Relaxed structures: amorphous Zr55Fe36Ni9

A learned potential made each cell by melting and quenching, and DFT then relaxed it at 0 K.

A cell of the glass, with its volume free (36 Fe, 9 Ni and 55 Zr atoms), relaxed in r2SCAN:
100
Lattice="12.1031 0 0 0 12.1031 0 0 0 12.1031" pbc="T T T"
Zr 7.251 5.908 0.067
Zr 2.433 8.897 0.104
Zr 7.773 9.144 0.342
Ni 11.945 4.095 0.513
Fe 5.077 8.666 0.816
Zr 0.048 1.549 0.887
Zr 5.164 3.836 1.039
Zr 10.972 8.562 1.138
Fe 3.615 11.173 1.25
Fe 2.777 1.269 1.5
Zr 9.437 3.874 1.453
Zr 9.622 11.512 1.452
Zr 7.418 1.7 1.69
Fe 8.945 6.638 1.855
Zr 3.669 6.22 2.006
Fe 1.363 7.625 2.1
Zr 1.029 10.809 2.13
Zr 1.97 3.787 2.24
Zr 5.973 10.979 2.155
Zr 6.363 7.651 2.647
Fe 8.765 9.288 2.606
Zr 11.561 5.863 2.711
Ni 11.606 3.301 2.922
Zr 3.548 8.927 3.154
Zr 4.702 1.864 3.329
Zr 6.699 4.803 3.553
Fe 3.529 11.607 3.64
Fe 8.235 12.034 3.628
Fe 0.22 8.398 3.869
Zr 1.629 1.173 3.983
Zr 10.615 1.325 3.999
Zr 10.568 10.358 4.142
Fe 3.636 4.197 4.284
Zr 9.286 7.398 4.322
Fe 4.66 6.259 4.393
Zr 7.333 9.821 4.644
Zr 1.945 6.502 4.687
Zr 7.694 2.232 4.803
Zr 9.695 4.358 4.933
Fe 6.069 0.106 4.962
Zr 0.584 3.71 5.332
Fe 4.694 10.185 5.254
Zr 1.741 10.308 5.264
Fe 5.366 3.03 5.893
Ni 3.628 8.091 5.892
Fe 11.261 8.53 5.924
Fe 11.576 6.162 5.975
Zr 6.29 7.422 6.055
Ni 2.843 2.921 6.213
Fe 6.921 4.902 6.205
Zr 3.726 0.563 6.404
Zr 8.658 11.906 6.367
Ni 0.963 0.941 6.472
Fe 8.974 9.121 6.623
Zr 3.955 5.323 6.919
Zr 10.694 1.931 7.087
Zr 11.438 10.885 7.148
Fe 6.416 1.237 7.217
Zr 9.151 6.379 7.368
Zr 1.389 8.099 7.409
Fe 3.511 10.146 7.394
Fe 1.315 5.258 7.474
Fe 11.001 4.335 7.642
Zr 6.113 10.648 7.574
Zr 8.117 3.327 7.795
Ni 10.855 8.21 8.18
Fe 7.404 8.439 8.32
Fe 1.672 11.406 8.258
Zr 1.434 2.583 8.405
Zr 4.496 8.07 8.516
Zr 4.714 2.661 8.736
Fe 9.444 10.112 8.722
Zr 6.477 5.668 9.059
Ni 3.857 12.093 9.084
Zr 8.688 0.533 9.331
Fe 2.884 4.909 9.37
Zr 11.764 6.029 9.413
Fe 6.132 0.427 9.584
Fe 2.578 9.614 9.589
Fe 2.165 7.184 9.698
Zr 11.588 0.323 9.851
Fe 7.45 10.238 9.94
Fe 9.004 5.093 9.963
Zr 12.096 9.332 10.168
Zr 10.66 3.202 10.34
Zr 9.192 7.733 10.27
Ni 6.408 7.985 10.528
Fe 4.87 4.089 10.717
Zr 7.328 2.962 10.915
Zr 4.98 10.294 10.941
Ni 9.659 10.541 11.083
Zr 4.286 6.578 11.196
Zr 2.125 11.903 11.155
Zr 2.357 3.257 11.356
Fe 7.409 11.987 11.685
Fe 9.568 1.29 11.81
Zr 4.878 1.181 11.91
Fe 10.25 5.962 12.002
Zr 1.1 6.171 12.053
Fe 11.818 11.125 12.078

A cell of the glass, with its volume free (36 Fe, 9 Ni and 55 Zr atoms), relaxed in r2SCAN:
100
Lattice="12.1074 0 0 0 12.1074 0 0 0 12.1074" pbc="T T T"
Fe 8.592 6.54 0.096
Zr 4.363 10.212 0.106
Fe 11.058 1.942 0.281
Zr 4.883 7.004 0.259
Zr 0.155 6.593 0.407
Fe 9.612 8.508 0.985
Fe 6.154 2.167 1.15
Zr 7.341 4.381 1.103
Zr 3.68 1.424 1.438
Zr 1.473 11.016 1.391
Ni 11.877 4.208 1.569
Zr 10.186 11.612 1.633
Zr 6.835 11.595 1.693
Fe 7.107 6.974 1.932
Fe 9.813 2.936 1.99
Zr 2.435 4.791 2.045
Fe 5.739 8.899 1.988
Zr 9.865 5.956 2.295
Zr 2.636 8.015 2.428
Zr 0.563 1.913 2.458
Fe 4.932 6.172 2.811
Zr 11.487 8.831 2.789
Fe 7.678 1.745 2.895
Fe 0.418 6.439 2.975
Zr 5.242 3.591 3.239
Zr 8.258 9.016 3.232
Zr 4.22 10.68 3.183
Fe 2.43 0.647 3.583
Fe 5.207 1.034 3.572
Fe 8.599 3.911 3.719
Fe 1.68 10.028 3.871
Ni 9.057 11.398 3.898
Zr 12.008 11.618 4.292
Zr 9.974 1.814 4.375
Fe 2.729 2.933 4.39
Zr 11.924 4.424 4.378
Fe 3.001 6.047 4.386
Zr 7.176 5.77 4.487
Zr 5.283 8.082 4.521
Zr 6.708 11.606 4.98
Ni 10.418 9.525 5.067
Zr 9.87 6.866 5.222
Zr 0.797 7.422 5.253
Fe 3.006 9.12 5.456
Fe 4.646 2.045 5.626
Zr 3.17 11.922 5.703
Zr 7.231 2.629 5.839
Ni 8.009 9.335 5.781
Zr 0.739 1.896 6.014
Ni 9.324 4.426 6.028
Fe 1.985 4.582 6.127
Zr 4.66 4.795 6.066
Fe 5.261 9.817 6.525
Zr 9.548 11.654 6.513
Zr 0.774 10.154 6.906
Fe 10.258 2.332 7.033
Zr 6.804 7.491 7.15
Fe 3.063 2.582 7.236
Ni 7.107 4.92 7.246
Zr 3.348 7.415 7.241
Zr 11.621 5.45 7.4
Zr 10.21 8.739 7.577
Zr 5.327 0.226 7.756
Ni 9.04 6.395 7.774
Fe 3.37 10.168 7.751
Fe 7.355 10.382 7.91
Fe 11.233 0.371 8.313
Zr 2.025 0.433 8.543
Zr 5.553 3.267 8.592
Fe 5.008 5.911 8.622
Zr 7.992 1.191 8.677
Zr 9.105 4.007 8.678
Zr 0.174 2.842 8.926
Zr 2.668 4.673 8.917
Fe 11.733 10.182 9.166
Zr 0.847 7.475 9.332
Fe 8.027 8.577 9.271
Zr 5.332 8.989 9.372
Fe 4.176 11.365 9.849
Ni 3.323 2.233 9.905
Fe 10.158 1.857 10.042
Fe 3.544 7.14 10.048
Zr 9.329 10.877 9.952
Fe 0.202 5.172 10.107
Zr 7.031 5.995 10.143
Zr 10.085 7.116 10.147
Zr 2.121 9.895 10.176
Fe 6.704 11.119 10.175
Fe 7.385 3.258 10.664
Zr 12.085 0.143 10.962
Zr 5.547 1.197 10.962
Fe 2.698 0.365 11.325
Fe 2.361 5.686 11.459
Zr 4.535 4.069 11.627
Zr 10.16 4.246 11.563
Zr 11.49 9.403 11.628
Zr 1.385 3.106 11.689
Zr 7.421 9.056 11.875
Zr 8.497 1.368 11.976
Ni 2.24 8.188 11.955

A cell of the glass, with its volume free (36 Fe, 9 Ni and 55 Zr atoms), relaxed in r2SCAN:
100
Lattice="12.1062 0 0 0 12.1062 0 0 0 12.1062" pbc="T T T"
Fe 7.93 7.945 0.273
Zr 5.837 2.135 0.579
Fe 2.255 7.061 0.666
Zr 6.21 10.375 0.778
Fe 0.421 5.444 0.895
Zr 3.274 9.368 0.923
Zr 9.939 6.497 0.984
Fe 11.195 11.556 1.047
Zr 7.164 4.931 1.302
Zr 10.226 3.482 1.422
Zr 0.075 8.615 1.416
Zr 4.035 4.63 1.542
Zr 9.196 9.811 1.57
Ni 1.42 11.381 1.72
Zr 8.884 0.746 2.115
Fe 1.262 3.669 2.078
Zr 3.119 1.786 2.395
Fe 4.501 7.291 2.47
Fe 3.766 11.371 2.545
Zr 11.973 1.348 2.829
Zr 7.172 7.835 2.774
Zr 6.019 0.387 3.132
Fe 7.908 3.089 3.099
Zr 2.139 6.342 3.146
Fe 5.605 3.097 3.296
Fe 5.219 9.664 3.413
Fe 8.87 5.425 3.48
Zr 11.596 5.435 3.535
Fe 5.881 5.516 3.52
Fe 9.924 7.681 3.474
Zr 2.233 9.313 3.589
Fe 7.612 10.633 3.715
Zr 11.253 10.685 3.731
Fe 1.875 0.129 4.071
Fe 3.897 4.43 4.416
Zr 10.123 2.963 4.733
Zr 1.513 3.011 4.782
Fe 9.299 0.024 4.886
Fe 7.547 1.637 5.014
Fe 7.556 6.786 5.025
Zr 4.639 7.292 5.165
Zr 11.999 8.206 5.356
Zr 8.891 9.198 5.44
Zr 4.655 1.921 5.518
Ni 1.152 10.587 5.548
Zr 3.808 10.867 5.461
Zr 7.276 4.275 5.551
Ni 6.338 9.045 5.561
Zr 1.766 5.761 6.022
Zr 10.073 6.128 6.113
Ni 2.428 8.413 6.14
Zr 6.57 11.516 6.183
Zr 11.819 0.743 6.252
Ni 2.293 0.735 6.385
Fe 11.024 10.513 6.521
Ni 9.356 2.188 6.945
Zr 4.76 4.824 7.166
Fe 2.731 2.931 7.268
Zr 12.038 3.657 7.475
Zr 7.149 7.043 7.609
Zr 9.036 11.889 7.746
Fe 4.259 0.278 7.806
Zr 6.831 2.173 7.831
Fe 3.376 7.087 7.871
Fe 7.476 9.791 7.853
Zr 1.499 10.044 7.947
Zr 4.89 9.303 8.05
Zr 9.156 4.355 8.292
Zr 9.961 8.849 8.305
Fe 2.436 4.97 8.446
Zr 0.32 6.739 8.501
Ni 11.433 11.297 8.828
Zr 1.711 0.915 9.024
Ni 6.572 4.468 8.953
Zr 10.812 1.652 9.463
Ni 5.16 6.701 9.461
Zr 4.322 2.571 9.561
Fe 10.119 6.621 9.57
Fe 3.435 11.034 9.603
Fe 1.418 3.251 9.721
Zr 6.236 11.826 9.708
Fe 11.971 8.912 9.884
Zr 7.302 8.954 10.192
Zr 2.579 8.153 10.26
Zr 7.907 5.912 10.64
Zr 11.244 4.491 10.697
Zr 8.168 2.572 10.843
Fe 4.691 9.549 10.828
Zr 9.586 11.11 10.91
Zr 2.492 5.101 11.043
Zr 0.732 10.936 11.146
Fe 5.497 4.445 11.176
Fe 10.055 8.382 11.211
Fe 0.16 7.088 11.336
Zr 3.583 0.127 11.84
Fe 7.533 0.295 11.942
Fe 3.291 2.693 11.925
Fe 10.282 1.331 12.043
Zr 5.227 7.148 12.011
Zr 0.783 1.935 12.054

A cell of the glass, with its volume free (36 Fe, 9 Ni and 55 Zr atoms), relaxed in r2SCAN:
100
Lattice="12.1144 0 0 0 12.1144 0 0 0 12.1144" pbc="T T T"
Fe 11.767 0.035 0.336
Zr 5.698 10.885 0.326
Zr 8.435 3.043 0.391
Fe 11.862 6.72 0.637
Zr 7.988 8.854 0.561
Ni 2.568 7.203 0.724
Zr 5.14 7.832 0.678
Zr 2.526 10.302 0.764
Ni 11.978 2.42 1.181
Zr 7.707 5.859 1.37
Fe 7.289 1.22 1.61
Fe 0.857 8.549 1.73
Fe 5.967 3.229 1.812
Zr 4.014 5.133 1.773
Fe 9.854 10.529 1.836
Zr 4.222 0.77 2.014
Fe 1.369 0.439 2.072
Zr 10.716 4.47 2.264
Zr 9.95 1.119 2.423
Zr 10.27 7.787 2.363
Fe 4.85 9.793 2.409
Fe 12.088 10.686 2.545
Zr 1.928 2.995 2.634
Zr 1.141 6.097 2.808
Zr 7.503 11.166 2.882
Fe 8.11 3.465 3.065
Zr 3.62 7.908 3.45
Zr 6.885 8.271 3.479
Fe 4.387 3.221 3.815
Zr 2.494 10.829 3.943
Fe 8.612 5.698 4.02
Zr 6.374 1.54 4.159
Zr 6.017 5.256 4.32
Fe 5.185 11.156 4.277
Zr 0.177 1.081 4.39
Fe 3.355 1.196 4.457
Fe 10.081 3.347 4.458
Zr 0.481 8.484 4.519
Zr 10.148 10.549 4.498
Fe 0.173 4.116 4.613
Fe 10.884 6.177 4.586
Fe 9.177 7.95 4.725
Zr 2.955 5.027 5.013
Fe 7.657 3.52 5.465
Fe 0.327 10.726 5.615
Zr 9.257 1.299 5.737
Fe 2.586 7.536 5.822
Fe 2.243 2.675 5.898
Zr 4.491 9.402 6.241
Zr 7.498 10.569 6.18
Fe 4.617 0.141 6.339
Zr 4.958 3.01 6.556
Zr 0.606 5.958 6.625
Zr 7.37 7.381 6.591
Fe 6.764 0.965 6.689
Zr 9.678 4.91 6.677
Zr 10.448 8.382 6.788
Zr 1.933 0.16 6.855
Zr 11.947 2.772 6.958
Fe 6.983 4.939 7.401
Zr 4.323 6.511 7.56
Zr 1.514 8.988 7.623
Zr 11.034 11.596 7.573
Fe 7.969 2.753 7.758
Fe 6.05 8.833 8.222
Ni 8.555 0.159 8.279
Ni 3.519 10.815 8.327
Ni 10.142 2.089 8.492
Fe 9.074 6.669 8.531
Zr 2.344 3.906 8.687
Ni 11.564 7.256 8.687
Fe 6.268 1.665 8.823
Fe 1.975 6.442 8.868
Zr 3.66 1.284 9.014
Zr 6.106 11.323 9.011
Fe 0.761 1.592 9.158
Zr 8.744 9.574 9.184
Zr 11.68 4.848 9.333
Ni 11.379 9.552 9.297
Zr 5.509 3.99 9.419
Zr 8.597 4.33 9.765
Zr 6.714 6.892 10.006
Zr 3.966 8.943 9.951
Zr 1.232 11.205 9.996
Fe 10.451 11.916 10.037
Ni 8.335 1.684 10.158
Zr 1.043 7.812 10.748
Fe 6.574 9.345 10.678
Zr 3.671 5.96 10.763
Zr 11.006 2.253 10.947
Fe 3.781 11.612 10.893
Zr 9.889 7.017 10.958
Zr 5.791 1.687 11.458
Zr 2.062 1.499 11.762
Fe 3.885 3.474 11.825
Ni 10.524 4.718 11.813
Zr 8.632 11.864 11.78
Fe 5.983 4.638 11.912
Zr 11.178 9.73 11.925
Zr 1.191 4.601 12.074

A cell of the glass, with its volume free (36 Fe, 9 Ni and 55 Zr atoms), relaxed in r2SCAN:
100
Lattice="12.0946 0 0 0 12.0946 0 0 0 12.0946" pbc="T T T"
Fe 11.103 5.043 0.152
Fe 6.653 5.865 0.2
Zr 9.018 6.975 0.322
Zr 1.645 3.919 0.55
Zr 6.349 1.467 0.654
Fe 11.688 11.953 0.801
Zr 4.207 6.255 0.88
Zr 1.311 7.151 0.992
Zr 11.071 9.488 1.143
Zr 11.068 2.35 1.391
Ni 8.114 9.392 1.455
Zr 5.552 10.687 1.568
Zr 8.987 11.787 1.632
Ni 1.697 1.297 1.846
Ni 3.797 3.183 1.85
Zr 2.232 10.69 1.814
Fe 11.106 6.867 1.93
Fe 4.1 8.655 1.857
Ni 4.092 0.74 2
Fe 8.356 2.297 2.288
Zr 6.18 4.206 2.311
Zr 9.219 4.955 2.481
Zr 6.557 7.498 2.538
Fe 12.069 4.852 2.613
Fe 2.408 8.054 3.3
Fe 0.248 9.189 3.327
Zr 2.782 5.291 3.376
Zr 11.968 12.007 3.452
Zr 6.275 0.908 3.702
Fe 10.298 2.796 3.705
Zr 9.651 8.019 3.692
Zr 0.955 2.896 3.949
Fe 0.372 6.887 3.939
Fe 9.051 0.71 4.044
Fe 4.436 2.939 4.061
Zr 7.616 10.287 4.07
Fe 7.808 6.098 4.325
Zr 4.627 9.28 4.384
Zr 3.014 0.515 4.486
Fe 1.968 10.052 4.629
Zr 7.919 3.3 4.969
Fe 10.196 10.792 5.028
Zr 10.582 5.087 5.137
Zr 5.421 5.476 5.18
Fe 6.865 8.02 5.282
Fe 0.945 5.331 5.649
Fe 5.162 11.545 5.654
Zr 10.765 1.476 5.966
Zr 2.693 7.091 6.023
Zr 0.009 8.934 5.965
Zr 2.978 3.709 6.222
Fe 0.71 11.542 6.165
Fe 1.289 1.71 6.257
Zr 8.017 0.157 6.544
Zr 5.448 1.95 6.509
Zr 8.949 8.981 6.631
Zr 8.091 5.975 6.783
Fe 6.383 10.013 6.79
Zr 3.393 10.008 7.026
Ni 6.375 4.101 7.401
Fe 10.485 11.19 7.467
Zr 12.087 3.649 7.647
Zr 5.6 7.723 7.744
Zr 2.893 0.681 7.948
Zr 11.264 6.66 7.884
Zr 9.125 3.584 7.994
Fe 1.616 5.528 8.129
Ni 5.601 11.949 8.154
Fe 0.132 0.954 8.518
Zr 4.172 5.127 8.461
Fe 9.798 1.137 8.562
Zr 0.666 10.366 8.719
Fe 10.372 9.227 8.911
Ni 4.73 2.444 8.982
Zr 2.274 7.752 9.079
Zr 7.76 10.635 9.177
Zr 8.531 7.539 9.427
Fe 5.069 9.662 9.379
Zr 7.319 1.689 9.609
Fe 2.986 10.702 9.609
Zr 2.169 3.111 9.687
Zr 6.963 5.126 9.686
Fe 10.114 5.254 10.012
Fe 0.405 5.24 10.196
Fe 4.852 6.804 10.354
Zr 11.057 2.691 10.472
Zr 4.779 0.023 10.62
Zr 10.468 11.527 10.566
Zr 11.537 7.728 10.742
Fe 2.664 5.803 10.772
Zr 1.418 0.414 11.157
Zr 4.827 3.775 11.315
Fe 9.13 9.386 11.297
Ni 0.899 9.883 11.383
Zr 6.41 8.501 11.569
Zr 3.344 9.002 11.552
Ni 7.387 11.281 11.64
Fe 9.032 1.337 11.779
Zr 8.397 3.748 11.898
Fe 3.362 1.809 12.083

A cell of the glass, with its volume free (36 Fe, 9 Ni and 55 Zr atoms), relaxed in r2SCAN:
100
Lattice="12.1056 0 0 0 12.1056 0 0 0 12.1056" pbc="T T T"
Zr 2.635 9.102 0.275
Fe 6.534 5.578 0.543
Fe 12.062 8.535 0.523
Ni 4.581 4.009 0.633
Fe 4.298 6.508 0.631
Zr 8.248 7.679 0.559
Fe 7.775 10.139 0.592
Zr 1.61 6.218 0.674
Zr 4.241 1.395 1.363
Fe 10.908 6.724 1.513
Zr 0.719 11.087 1.487
Fe 9.986 11.779 1.542
Zr 8.874 4.858 1.731
Zr 5.296 9.177 1.727
Ni 3.546 11.197 1.686
Fe 1.552 1.67 1.83
Zr 9.179 2.056 1.934
Zr 7.006 11.865 2.14
Zr 11.976 3.889 2.247
Zr 9.824 9.409 2.473
Fe 3.231 7.415 2.75
Zr 3.093 4.043 2.755
Zr 5.933 6.291 2.927
Fe 11.59 1.08 3.001
Zr 6.283 3.049 2.979
Fe 8.456 7.157 3.057
Zr 0.566 8.274 3.116
Fe 7.254 9.162 3.44
Fe 2.785 9.841 3.517
Fe 1.416 5.824 3.717
Fe 11.898 10.854 3.902
Zr 2.138 0.49 3.955
Zr 10.468 6.259 4.187
Zr 4.995 11.956 4.242
Zr 9.376 12.057 4.152
Ni 8 4.745 4.298
Fe 0.817 2.685 4.441
Ni 4.181 2.467 4.535
Fe 3.93 6.136 4.573
Zr 10.042 3.022 4.748
Zr 4.88 8.815 4.954
Fe 2.391 7.891 5.112
Fe 12.078 4.693 5.222
Zr 7.536 7.256 5.522
Zr 7.221 1.734 5.567
Fe 0.694 9.57 5.629
Zr 5.764 4.544 5.698
Zr 10.156 9.283 5.704
Zr 7.334 10.561 5.807
Zr 11.85 0.26 6.024
Zr 2.513 4.274 6.01
Ni 1.939 1.667 6.414
Zr 2.75 10.849 6.561
Zr 0.243 6.952 6.728
Fe 5.193 11.518 6.703
Fe 9.35 12.084 6.764
Zr 9.272 5.083 6.988
Zr 4.377 1.82 7.095
Zr 3.824 6.694 7.171
Fe 9.088 2.302 7.258
Zr 11.953 3.209 7.343
Fe 7.616 8.852 7.591
Ni 2.149 8.527 7.707
Zr 5.053 9.49 8.232
Zr 11.928 10.159 8.185
Zr 6.786 3.633 8.392
Fe 9.154 10.49 8.439
Zr 6.872 0.228 8.49
Ni 4.323 4.548 8.476
Zr 6.558 6.755 8.544
Zr 9.764 7.817 8.599
Fe 2.401 2.982 8.75
Fe 11.109 5.597 8.905
Zr 1.456 0.657 9.039
Zr 10.349 0.689 9.15
Zr 1.536 5.253 9.13
Fe 4.006 11.923 9.08
Fe 9.922 3.565 9.201
Ni 2.616 10.067 9.584
Fe 8.153 2.18 9.807
Fe 0.033 2.901 9.915
Zr 0.67 7.985 10.05
Zr 3.715 7.328 10.119
Zr 7.519 9.424 10.198
Zr 4.598 2.135 10.261
Zr 8.484 5.39 10.516
Fe 5.683 5.147 10.583
Fe 3.464 4.729 10.775
Fe 0.769 10.762 10.853
Ni 10.379 7.289 11.115
Zr 10.419 10.076 11.215
Zr 5.119 11.032 11.294
Zr 8.222 0.2 11.421
Fe 5.89 7.681 11.368
Fe 9.631 2.914 11.493
Zr 11.358 4.905 11.492
Fe 2.583 0.119 11.578
Zr 1.957 3.02 11.828
Zr 11.581 1.137 11.939
Zr 6.887 2.95 12.084
